Relaxed surfaces of Sc2Ir (Fd-3m)

Miller indices refer to the conventional cell with roughly a = 12.3 Å. A slab's termination, or an adsorbate's site, needn't be the most stable one. Unless it was free, the lattice is the bulk crystal's, which may come from another functional.

A (111) slab with N added as an adsorbate (16 Ir, 1 N and 32 Sc atoms), relaxed in RPBE with the first 34 atoms held:
49
Lattice="8.7853 0 0 -4.3926 7.6083 0 0 0 28.18" pbc="T T F"
Sc -2.196 3.921 6.236
Sc -4.291 7.55 6.236
Sc -0.101 7.55 6.236
Ir 6.589 1.268 7.235
Sc 0.5 2.825 7.634
Sc 3.893 2.825 7.634
Sc 2.196 5.763 7.634
Ir 2.196 0.618 7.798
Ir -0.563 5.397 7.798
Ir 4.956 5.397 7.798
Sc 4.935 0.313 9.333
Sc 8.243 0.313 9.333
Sc 6.589 3.178 9.333
Sc -2.196 6.34 9.787
Sc 2.196 1.894 10.24
Sc 0.542 4.759 10.24
Sc 3.85 4.759 10.24
Ir -2.196 4.49 11.822
Ir -3.799 7.266 11.822
Ir -0.594 7.266 11.822
Sc -0.542 2.223 12.034
Sc 4.935 2.223 12.034
Sc 2.196 6.967 12.034
Ir 2.196 3.804 12.307
Sc 2.196 1.268 13.373
Sc 0 5.072 13.373
Sc 4.393 5.072 13.373
Ir -2.196 6.34 14.439
Sc 4.935 0.313 14.713
Sc 8.243 0.313 14.713
Sc 6.589 3.178 14.713
Ir 0.594 2.879 14.924
Ir 3.799 2.879 14.924
Ir 2.196 5.655 14.924
Sc 2.197 0.705 16.501
Sc -0.488 5.355 16.501
Sc 4.881 5.354 16.501
Sc 2.196 3.804 16.914
Sc -0.444 2.28 17.686
Sc 4.837 2.28 17.686
Sc 2.197 6.854 17.686
Ir 2.197 1.92 18.747
Ir 0.565 4.747 18.747
Ir 3.827 4.746 18.746
Ir 6.589 1.268 19.322
Sc -2.196 4.48 19.511
Sc -3.807 7.27 19.511
Sc -0.585 7.271 19.513
N -2.196 6.34 20.236

A (111) slab with N added as an adsorbate (16 Ir, 1 N and 32 Sc atoms), relaxed in RPBE with the first 35 atoms held:
49
Lattice="8.7853 0 0 -4.3926 7.6083 0 0 0 28.18" pbc="T T F"
Ir 6.589 1.268 6.447
Sc -2.196 4.306 6.428
Sc -3.958 7.357 6.428
Sc -0.434 7.357 6.428
Ir 2.196 1.78 6.889
Ir 0.444 4.816 6.889
Ir 3.949 4.816 6.889
Sc -0.481 2.258 8.151
Sc 4.874 2.258 8.151
Sc 2.196 6.896 8.151
Sc 2.196 3.804 8.706
Sc 2.196 0.642 9.174
Sc -0.542 5.385 9.174
Sc 4.935 5.385 9.174
Ir 0.594 2.879 10.756
Ir 3.799 2.879 10.756
Ir 2.196 5.655 10.756
Sc 4.935 0.313 10.967
Sc 8.243 0.313 10.967
Sc 6.589 3.178 10.967
Ir -2.196 6.34 11.24
Sc 2.196 1.268 12.307
Sc 0 5.072 12.307
Sc 4.393 5.072 12.307
Ir 2.196 3.804 13.373
Sc -0.542 2.223 13.646
Sc 4.935 2.223 13.646
Sc 2.196 6.967 13.646
Ir -2.196 4.49 13.858
Ir -3.799 7.266 13.858
Ir -0.594 7.266 13.858
Sc 2.196 1.894 15.44
Sc 0.542 4.759 15.44
Sc 3.85 4.759 15.44
Sc -2.196 6.34 15.893
Sc 4.911 0.302 16.444
Sc 8.267 0.302 16.444
Sc 6.589 3.202 16.447
Ir 2.196 0.748 17.818
Ir -0.452 5.336 17.818
Ir 4.844 5.336 17.818
Sc 0.411 2.776 18.209
Sc 3.981 2.776 18.209
Sc 2.196 5.869 18.208
Ir 6.589 1.265 18.337
Sc -2.196 4.542 19.754
Sc -3.752 7.24 19.757
Sc -0.641 7.24 19.757
N -2.196 6.339 20.656

A (111) slab with N added as an adsorbate (16 Ir, 1 N and 32 Sc atoms), relaxed in RPBE with the first 34 atoms held:
49
Lattice="8.7853 0 0 -4.3926 7.6083 0 0 0 28.18" pbc="T T F"
Sc -2.196 3.921 6.236
Sc -4.291 7.55 6.236
Sc -0.101 7.55 6.236
Ir 6.589 1.268 7.235
Sc 0.5 2.825 7.634
Sc 3.893 2.825 7.634
Sc 2.196 5.763 7.634
Ir 2.196 0.618 7.798
Ir -0.563 5.397 7.798
Ir 4.956 5.397 7.798
Sc 4.935 0.313 9.333
Sc 8.243 0.313 9.333
Sc 6.589 3.178 9.333
Sc -2.196 6.34 9.787
Sc 2.196 1.894 10.24
Sc 0.542 4.759 10.24
Sc 3.85 4.759 10.24
Ir -2.196 4.49 11.822
Ir -3.799 7.266 11.822
Ir -0.594 7.266 11.822
Sc -0.542 2.223 12.034
Sc 4.935 2.223 12.034
Sc 2.196 6.967 12.034
Ir 2.196 3.804 12.307
Sc 2.196 1.268 13.373
Sc 0 5.072 13.373
Sc 4.393 5.072 13.373
Ir -2.196 6.34 14.439
Sc 4.935 0.313 14.713
Sc 8.243 0.313 14.713
Sc 6.589 3.178 14.713
Ir 0.594 2.879 14.924
Ir 3.799 2.879 14.924
Ir 2.196 5.655 14.924
Sc 2.196 0.586 16.609
Sc -0.593 5.415 16.612
Sc 4.986 5.414 16.613
Sc 2.195 3.807 16.88
Sc -0.456 2.274 17.577
Sc 4.85 2.273 17.578
Sc 2.197 6.87 17.581
N -2.196 6.339 18.01
Ir 2.195 1.984 18.838
Ir 0.619 4.713 18.841
Ir 3.778 4.719 18.841
Sc -2.196 4.467 19.145
Sc -3.814 7.275 19.145
Sc -0.577 7.28 19.145
Ir 6.584 1.267 19.225

A (111) slab with H added as an adsorbate (1 H, 16 Ir and 32 Sc atoms), relaxed in RPBE with the first 24 atoms held:
49
Lattice="8.7853 0 0 -4.3926 7.6083 0 0 0 28.18" pbc="T T F"
Ir 6.589 1.268 6.442
Sc -2.196 4.303 6.423
Sc -3.961 7.359 6.423
Sc -0.432 7.359 6.423
Ir 2.196 1.781 6.883
Ir 0.444 4.816 6.883
Ir 3.948 4.816 6.883
Sc -0.483 2.257 8.148
Sc 4.876 2.257 8.148
Sc 2.196 6.898 8.148
Sc 2.196 3.804 8.7
Sc 2.196 0.658 9.169
Sc -0.528 5.377 9.169
Sc 4.921 5.377 9.169
Ir 0.594 2.879 10.756
Ir 3.799 2.879 10.756
Ir 2.196 5.655 10.756
Sc 4.935 0.313 10.967
Sc 8.243 0.313 10.967
Sc 6.589 3.178 10.967
Ir -2.196 6.34 11.24
Sc 2.196 1.268 12.307
Sc 0 5.072 12.307
Sc 4.393 5.072 12.307
Ir 2.196 3.804 13.348
Sc -0.537 2.226 13.666
Sc 4.93 2.226 13.666
Sc 2.196 6.96 13.666
Ir -2.196 4.446 13.837
Ir -3.837 7.287 13.837
Ir -0.556 7.287 13.837
Sc 2.196 1.911 15.439
Sc 0.557 4.75 15.439
Sc 3.835 4.75 15.439
Sc -2.196 6.34 15.798
Sc 4.935 0.313 16.407
Sc 8.243 0.313 16.407
Sc 6.589 3.178 16.407
Ir 2.196 0.532 17.839
Ir -0.637 5.44 17.839
Ir 5.03 5.44 17.839
Sc 0.594 2.879 18.09
Sc 3.799 2.879 18.09
Sc 2.196 5.654 18.09
Ir 6.589 1.268 18.456
H 2.196 3.804 19.039
Sc -2.196 3.931 19.427
Sc -4.283 7.545 19.427
Sc -0.109 7.545 19.427

A (111) slab with H added as an adsorbate (1 H, 16 Ir and 32 Sc atoms), relaxed in RPBE with the first 24 atoms held:
49
Lattice="8.7853 0 0 -4.3926 7.6083 0 0 0 28.18" pbc="T T F"
Sc -2.196 3.922 6.231
Sc -4.29 7.549 6.231
Sc -0.102 7.549 6.231
Ir 6.589 1.268 7.227
Sc 0.501 2.826 7.63
Sc 3.891 2.826 7.63
Sc 2.196 5.761 7.63
Ir 2.196 0.617 7.796
Ir -0.564 5.398 7.796
Ir 4.957 5.398 7.796
Sc 4.938 0.315 9.321
Sc 8.24 0.315 9.321
Sc 6.589 3.175 9.321
Sc -2.196 6.34 9.787
Sc 2.196 1.894 10.24
Sc 0.542 4.759 10.24
Sc 3.85 4.759 10.24
Ir -2.196 4.49 11.822
Ir -3.799 7.266 11.822
Ir -0.594 7.266 11.822
Sc -0.542 2.223 12.034
Sc 4.935 2.223 12.034
Sc 2.196 6.967 12.034
Ir 2.196 3.804 12.307
Sc 2.196 1.279 13.376
Sc 0.009 5.067 13.376
Sc 4.383 5.067 13.376
Ir -2.196 6.34 14.416
Sc 4.913 0.301 14.717
Sc 8.265 0.301 14.717
Sc 6.589 3.203 14.717
Ir 0.482 2.814 14.852
Ir 3.911 2.814 14.852
Ir 2.196 5.784 14.852
Sc 2.196 0.621 16.557
Sc -0.561 5.396 16.557
Sc 4.953 5.396 16.557
Sc 2.196 3.804 16.748
Sc -0.451 2.275 17.61
Sc 4.844 2.275 17.61
Sc 2.196 6.861 17.61
Ir 2.196 1.967 18.74
Ir 0.605 4.723 18.74
Ir 3.787 4.723 18.74
Ir 6.589 1.268 19.266
Sc -2.196 4.444 19.261
Sc -3.839 7.289 19.261
Sc -0.554 7.289 19.261
H -2.196 6.34 20.238

A (111) slab with H added as an adsorbate (1 H, 16 Ir and 32 Sc atoms), relaxed in RPBE with the first 24 atoms held:
49
Lattice="8.7853 0 0 -4.3926 7.6083 0 0 0 28.18" pbc="T T F"
Ir 6.589 1.268 6.442
Sc -2.196 4.303 6.423
Sc -3.961 7.359 6.423
Sc -0.432 7.359 6.423
Ir 2.196 1.781 6.883
Ir 0.444 4.816 6.883
Ir 3.948 4.816 6.883
Sc -0.483 2.257 8.148
Sc 4.876 2.257 8.148
Sc 2.196 6.898 8.148
Sc 2.196 3.804 8.7
Sc 2.196 0.658 9.169
Sc -0.528 5.377 9.169
Sc 4.921 5.377 9.169
Ir 0.594 2.879 10.756
Ir 3.799 2.879 10.756
Ir 2.196 5.655 10.756
Sc 4.935 0.313 10.967
Sc 8.243 0.313 10.967
Sc 6.589 3.178 10.967
Ir -2.196 6.34 11.24
Sc 2.196 1.268 12.307
Sc 0 5.072 12.307
Sc 4.393 5.072 12.307
Ir 2.198 3.805 13.348
Sc -0.544 2.222 13.634
Sc 4.943 2.214 13.635
Sc 2.193 6.978 13.635
Ir -2.19 4.556 13.919
Ir -3.738 7.238 13.919
Ir -0.65 7.233 13.914
Sc 3.877 4.775 15.349
Sc 2.203 1.855 15.38
Sc 0.512 4.784 15.38
Sc -2.219 6.327 16.135
Sc 4.931 0.311 16.322
Sc 8.214 0.33 16.3
Sc 6.589 3.145 16.3
Ir 2.354 0.783 17.925
Ir 4.805 5.31 17.898
Ir -0.341 5.451 17.925
Sc 0.477 2.812 18.058
Sc 3.951 2.832 18.062
Sc 2.232 5.81 18.062
Ir 6.759 1.366 18.54
Sc -2.125 4.126 19.372
Sc -4.078 7.509 19.372
Sc 4.44 0.027 19.47
H -0.966 1.979 19.775

A (111) slab with CO2H added as an adsorbate (1 C, 1 H, 16 Ir, 2 O and 32 Sc atoms), relaxed in RPBE with the first 24 atoms held:
52
Lattice="8.7853 0 0 -4.3926 7.6083 0 0 0 28.18" pbc="T T F"
Ir 6.589 1.268 6.442
Sc -2.196 4.303 6.423
Sc -3.961 7.359 6.423
Sc -0.432 7.359 6.423
Ir 2.196 1.781 6.883
Ir 0.444 4.816 6.883
Ir 3.948 4.816 6.883
Sc -0.483 2.257 8.148
Sc 4.876 2.257 8.148
Sc 2.196 6.898 8.148
Sc 2.196 3.804 8.7
Sc 2.196 0.658 9.169
Sc -0.528 5.377 9.169
Sc 4.921 5.377 9.169
Ir 0.594 2.879 10.756
Ir 3.799 2.879 10.756
Ir 2.196 5.655 10.756
Sc 4.935 0.313 10.967
Sc 8.243 0.313 10.967
Sc 6.589 3.178 10.967
Ir -2.196 6.34 11.24
Sc 2.196 1.268 12.307
Sc 0 5.072 12.307
Sc 4.393 5.072 12.307
Ir 2.198 3.806 13.347
Sc -0.554 2.215 13.642
Sc 4.944 2.223 13.628
Sc 2.202 6.978 13.634
Ir -2.193 4.57 13.931
Ir -3.73 7.23 13.936
Ir -0.666 7.224 13.919
Sc 2.194 1.841 15.356
Sc 0.501 4.784 15.36
Sc 3.89 4.783 15.36
Sc -2.192 6.331 16.205
Sc 4.942 0.318 16.276
Sc 8.225 0.323 16.336
Sc 6.588 3.15 16.311
Ir 2.21 0.83 17.929
Ir -0.355 5.315 17.945
Ir 4.765 5.316 17.935
Sc 0.467 2.808 18.059
Sc 3.963 2.798 18.053
Sc 2.205 5.825 18.073
Ir 6.599 1.321 18.634
Sc -0.172 7.532 19.401
Sc -2.186 4.111 19.474
Sc -4.123 7.494 19.543
C 7.245 1.517 20.511
O 8.079 0.822 21.207
O 6.897 2.765 21.273
H -1.29 2.795 22.049

A (111) slab with CO2H added as an adsorbate (1 C, 1 H, 16 Ir, 2 O and 32 Sc atoms), relaxed in RPBE with the first 24 atoms held:
52
Lattice="8.7853 0 0 -4.3926 7.6083 0 0 0 28.18" pbc="T T F"
Ir 6.589 1.268 6.442
Sc -2.196 4.303 6.423
Sc -3.961 7.359 6.423
Sc -0.432 7.359 6.423
Ir 2.196 1.781 6.883
Ir 0.444 4.816 6.883
Ir 3.948 4.816 6.883
Sc -0.483 2.257 8.148
Sc 4.876 2.257 8.148
Sc 2.196 6.898 8.148
Sc 2.196 3.804 8.7
Sc 2.196 0.658 9.169
Sc -0.528 5.377 9.169
Sc 4.921 5.377 9.169
Ir 0.594 2.879 10.756
Ir 3.799 2.879 10.756
Ir 2.196 5.655 10.756
Sc 4.935 0.313 10.967
Sc 8.243 0.313 10.967
Sc 6.589 3.178 10.967
Ir -2.196 6.34 11.24
Sc 2.196 1.268 12.307
Sc 0 5.072 12.307
Sc 4.393 5.072 12.307
Ir 2.194 3.798 13.362
Sc -0.541 2.213 13.632
Sc 4.939 2.212 13.632
Sc 2.201 7.002 13.63
Ir -2.197 4.574 13.904
Ir -3.743 7.229 13.941
Ir -0.646 7.231 13.939
Sc 2.197 1.817 15.363
Sc 0.528 4.78 15.363
Sc 3.893 4.791 15.352
Sc 6.596 3.165 16.246
Sc -2.166 6.329 16.196
Sc 4.968 0.308 16.362
Sc 8.224 0.309 16.382
Ir 4.737 5.327 17.827
Ir 2.162 0.821 17.923
Ir -0.311 5.297 17.879
Sc 3.982 2.754 18.049
Sc 0.37 2.744 18.125
Sc 2.208 5.801 18.438
Ir 6.61 1.409 18.583
Sc -2.194 4.093 19.304
Sc -0.384 7.39 19.518
Sc -4.163 7.379 19.559
C 6.452 0.159 20.119
O 2.772 6.646 20.381
O 5.436 0.317 21.225
H 5.333 1.289 21.274

A (111) slab with CO2H added as an adsorbate (1 C, 1 H, 16 Ir, 2 O and 32 Sc atoms), relaxed in RPBE with the first 24 atoms held:
52
Lattice="8.7853 0 0 -4.3926 7.6083 0 0 0 28.18" pbc="T T F"
Ir 6.589 1.268 6.442
Sc -2.196 4.303 6.423
Sc -3.961 7.359 6.423
Sc -0.432 7.359 6.423
Ir 2.196 1.781 6.883
Ir 0.444 4.816 6.883
Ir 3.948 4.816 6.883
Sc -0.483 2.257 8.148
Sc 4.876 2.257 8.148
Sc 2.196 6.898 8.148
Sc 2.196 3.804 8.7
Sc 2.196 0.658 9.169
Sc -0.528 5.377 9.169
Sc 4.921 5.377 9.169
Ir 0.594 2.879 10.756
Ir 3.799 2.879 10.756
Ir 2.196 5.655 10.756
Sc 4.935 0.313 10.967
Sc 8.243 0.313 10.967
Sc 6.589 3.178 10.967
Ir -2.196 6.34 11.24
Sc 2.196 1.268 12.307
Sc 0 5.072 12.307
Sc 4.393 5.072 12.307
Ir 2.196 3.804 13.343
Sc -0.543 2.223 13.66
Sc 4.932 2.226 13.656
Sc 2.196 6.965 13.658
Ir -2.195 4.482 13.859
Ir -3.804 7.269 13.865
Ir -0.587 7.268 13.854
Sc 2.192 1.903 15.414
Sc 0.552 4.75 15.424
Sc 3.844 4.758 15.409
Sc -2.181 6.34 15.897
Sc 4.949 0.332 16.364
Sc 8.242 0.318 16.386
Sc 6.592 3.178 16.38
Ir 2.191 0.646 17.847
Ir 4.937 5.387 17.832
Ir -0.541 5.368 17.869
Sc 3.898 2.833 18.032
Sc 0.487 2.821 18.073
Sc 2.192 5.803 18.059
Ir 6.567 1.23 18.442
Sc -2.225 4.112 19.541
Sc -0.196 7.522 19.497
Sc -4.147 7.446 19.56
C -2.207 5.943 21.095
O -3.128 6.778 21.306
O -0.879 6.577 21.486
H -0.264 5.82 21.578

A (111) slab (16 Ir and 32 Sc atoms), relaxed in RPBE with the first 24 atoms held:
48
Lattice="8.7853 0 0 -4.3926 7.6083 0 0 0 28.18" pbc="T T F"
Ir 6.589 1.268 6.442
Sc -2.196 4.303 6.423
Sc -3.961 7.359 6.423
Sc -0.432 7.359 6.423
Ir 2.196 1.781 6.883
Ir 0.444 4.816 6.883
Ir 3.948 4.816 6.883
Sc -0.483 2.257 8.148
Sc 4.876 2.257 8.148
Sc 2.196 6.898 8.148
Sc 2.196 3.804 8.7
Sc 2.196 0.658 9.169
Sc -0.528 5.377 9.169
Sc 4.921 5.377 9.169
Ir 0.594 2.879 10.756
Ir 3.799 2.879 10.756
Ir 2.196 5.655 10.756
Sc 4.935 0.313 10.967
Sc 8.243 0.313 10.967
Sc 6.589 3.178 10.967
Ir -2.196 6.34 11.24
Sc 2.196 1.268 12.307
Sc 0 5.072 12.307
Sc 4.393 5.072 12.307
Ir 2.196 3.804 13.343
Sc -0.544 2.222 13.64
Sc 4.936 2.222 13.64
Sc 2.196 6.969 13.639
Ir -2.196 4.541 13.905
Ir -3.755 7.24 13.906
Ir -0.638 7.24 13.905
Sc 2.196 1.872 15.384
Sc 0.524 4.772 15.381
Sc 3.869 4.773 15.382
Sc -2.195 6.34 16.071
Sc 4.947 0.32 16.324
Sc 8.232 0.319 16.325
Sc 6.589 3.165 16.323
Ir 2.192 0.745 17.921
Ir -0.452 5.339 17.92
Ir 4.842 5.343 17.921
Sc 0.488 2.822 18.035
Sc 3.902 2.821 18.035
Sc 2.195 5.775 18.037
Ir 6.585 1.277 18.423
Sc -2.199 3.951 19.423
Sc -4.278 7.546 19.428
Sc -0.122 7.545 19.425

A (111) slab with CO2H added as an adsorbate (1 C, 1 H, 16 Ir, 2 O and 32 Sc atoms), relaxed in RPBE with the first 24 atoms held:
52
Lattice="8.7853 0 0 -4.3926 7.6083 0 0 0 28.18" pbc="T T F"
Ir 6.589 1.268 6.442
Sc -2.196 4.303 6.423
Sc -3.961 7.359 6.423
Sc -0.432 7.359 6.423
Ir 2.196 1.781 6.883
Ir 0.444 4.816 6.883
Ir 3.948 4.816 6.883
Sc -0.483 2.257 8.148
Sc 4.876 2.257 8.148
Sc 2.196 6.898 8.148
Sc 2.196 3.804 8.7
Sc 2.196 0.658 9.169
Sc -0.528 5.377 9.169
Sc 4.921 5.377 9.169
Ir 0.594 2.879 10.756
Ir 3.799 2.879 10.756
Ir 2.196 5.655 10.756
Sc 4.935 0.313 10.967
Sc 8.243 0.313 10.967
Sc 6.589 3.178 10.967
Ir -2.196 6.34 11.24
Sc 2.196 1.268 12.307
Sc 0 5.072 12.307
Sc 4.393 5.072 12.307
Ir 2.207 3.795 13.357
Sc -0.539 2.237 13.665
Sc 4.923 2.231 13.679
Sc 2.191 6.959 13.667
Ir -2.197 4.416 13.826
Ir -3.895 7.323 13.77
Ir -0.526 7.299 13.807
Sc 0.547 4.766 15.394
Sc 2.213 1.967 15.512
Sc 3.823 4.719 15.497
Sc -2.279 6.403 15.707
Sc 8.211 0.346 16.409
Sc 4.916 0.303 16.451
Sc 6.595 3.213 16.463
Ir -0.746 5.501 17.573
Ir 5.056 5.408 17.84
Ir 2.207 0.554 17.866
Sc 2.209 5.682 18.105
Sc 0.613 2.93 18.203
Sc 3.949 2.808 18.263
Ir 6.537 1.134 18.44
Sc -4.295 7.523 19.379
O 1.652 4.261 19.54
Sc -0.207 7.18 19.526
Sc -1.799 4.117 19.557
C 0.463 4.088 20.317
O -0.29 5.282 20.565
H 0.737 3.63 21.282

A (111) slab with CO2H added as an adsorbate (1 C, 1 H, 16 Ir, 2 O and 32 Sc atoms), relaxed in RPBE with the first 24 atoms held:
52
Lattice="8.7853 0 0 -4.3926 7.6083 0 0 0 28.18" pbc="T T F"
Ir 6.589 1.268 6.442
Sc -2.196 4.303 6.423
Sc -3.961 7.359 6.423
Sc -0.432 7.359 6.423
Ir 2.196 1.781 6.883
Ir 0.444 4.816 6.883
Ir 3.948 4.816 6.883
Sc -0.483 2.257 8.148
Sc 4.876 2.257 8.148
Sc 2.196 6.898 8.148
Sc 2.196 3.804 8.7
Sc 2.196 0.658 9.169
Sc -0.528 5.377 9.169
Sc 4.921 5.377 9.169
Ir 0.594 2.879 10.756
Ir 3.799 2.879 10.756
Ir 2.196 5.655 10.756
Sc 4.935 0.313 10.967
Sc 8.243 0.313 10.967
Sc 6.589 3.178 10.967
Ir -2.196 6.34 11.24
Sc 2.196 1.268 12.307
Sc 0 5.072 12.307
Sc 4.393 5.072 12.307
Ir 2.197 3.804 13.347
Sc -0.543 2.228 13.649
Sc 2.191 6.965 13.649
Sc 4.939 2.221 13.658
Ir -2.197 4.505 13.878
Ir -3.794 7.263 13.861
Ir -0.607 7.259 13.878
Sc 2.202 1.905 15.412
Sc 3.844 4.749 15.412
Sc 0.528 4.768 15.391
Sc -2.234 6.362 15.947
Sc 8.203 0.337 16.319
Sc 4.92 0.315 16.378
Sc 6.579 3.189 16.377
Ir -0.547 5.39 17.844
Ir 2.238 0.668 17.899
Ir 4.934 5.337 17.898
Sc 0.486 2.82 18.016
Sc 2.194 5.779 18.016
Sc 3.905 2.818 18.097
Ir 6.643 1.238 18.428
Sc -4.282 7.546 19.385
Sc -2.13 4.067 19.571
Sc -0.192 7.422 19.572
O -1.76 4.777 21.562
O -0.625 6.746 21.562
C -1.148 5.736 22.129
H -1.069 5.69 23.235

A (111) slab (16 Ir and 32 Sc atoms), relaxed in RPBE with the first 24 atoms held:
48
Lattice="8.7853 0 0 -4.3926 7.6083 0 0 0 28.18" pbc="T T F"
Ir 6.589 1.268 6.442
Sc -2.196 4.303 6.423
Sc -3.961 7.359 6.423
Sc -0.432 7.359 6.423
Ir 2.196 1.781 6.883
Ir 0.444 4.816 6.883
Ir 3.948 4.816 6.883
Sc -0.483 2.257 8.148
Sc 4.876 2.257 8.148
Sc 2.196 6.898 8.148
Sc 2.196 3.804 8.7
Sc 2.196 0.658 9.169
Sc -0.528 5.377 9.169
Sc 4.921 5.377 9.169
Ir 0.594 2.879 10.756
Ir 3.799 2.879 10.756
Ir 2.196 5.655 10.756
Sc 4.935 0.313 10.967
Sc 8.243 0.313 10.967
Sc 6.589 3.178 10.967
Ir -2.196 6.34 11.24
Sc 2.196 1.268 12.307
Sc 0 5.072 12.307
Sc 4.393 5.072 12.307
Ir 2.196 3.804 13.348
Sc -0.543 2.223 13.649
Sc 4.935 2.223 13.649
Sc 2.196 6.966 13.649
Ir -2.196 4.506 13.881
Ir -3.784 7.257 13.878
Ir -0.61 7.256 13.879
Sc 2.197 1.888 15.405
Sc 0.539 4.759 15.408
Sc 3.853 4.758 15.407
Sc -2.199 6.34 15.959
Sc 4.939 0.315 16.347
Sc 8.235 0.315 16.346
Sc 6.587 3.172 16.349
Ir 2.203 0.66 17.891
Ir -0.534 5.369 17.9
Ir 4.927 5.36 17.895
Sc 0.5 2.821 18.039
Sc 3.893 2.821 18.039
Sc 2.195 5.762 18.04
Ir 6.594 1.255 18.443
Sc -2.195 3.912 19.449
Sc -4.274 7.535 19.436
Sc -0.104 7.538 19.443
